Relaxed structures from a DFT study of the gas-phase insertion SiH2I2 + SiCl2 → SiHCl2SiHI2

They can include metastable forms and fragments. Learned potentials proposed many of the starting structures.

A free molecule (2 Cl, 2 H, 2 I and 2 Si atoms, singlet), relaxed in ωB97X-D3(BJ):
8
pbc="F F F"
Cl -2.664 0.225 0.088
Si -0.793 -0.058 0.858
H -0.523 0.993 1.86
Cl -0.703 -1.882 1.773
Si 0.729 -0.022 -0.88
H 0.486 -1.058 -1.905
I 2.906 -0.358 0.096
I 0.561 2.16 -1.89
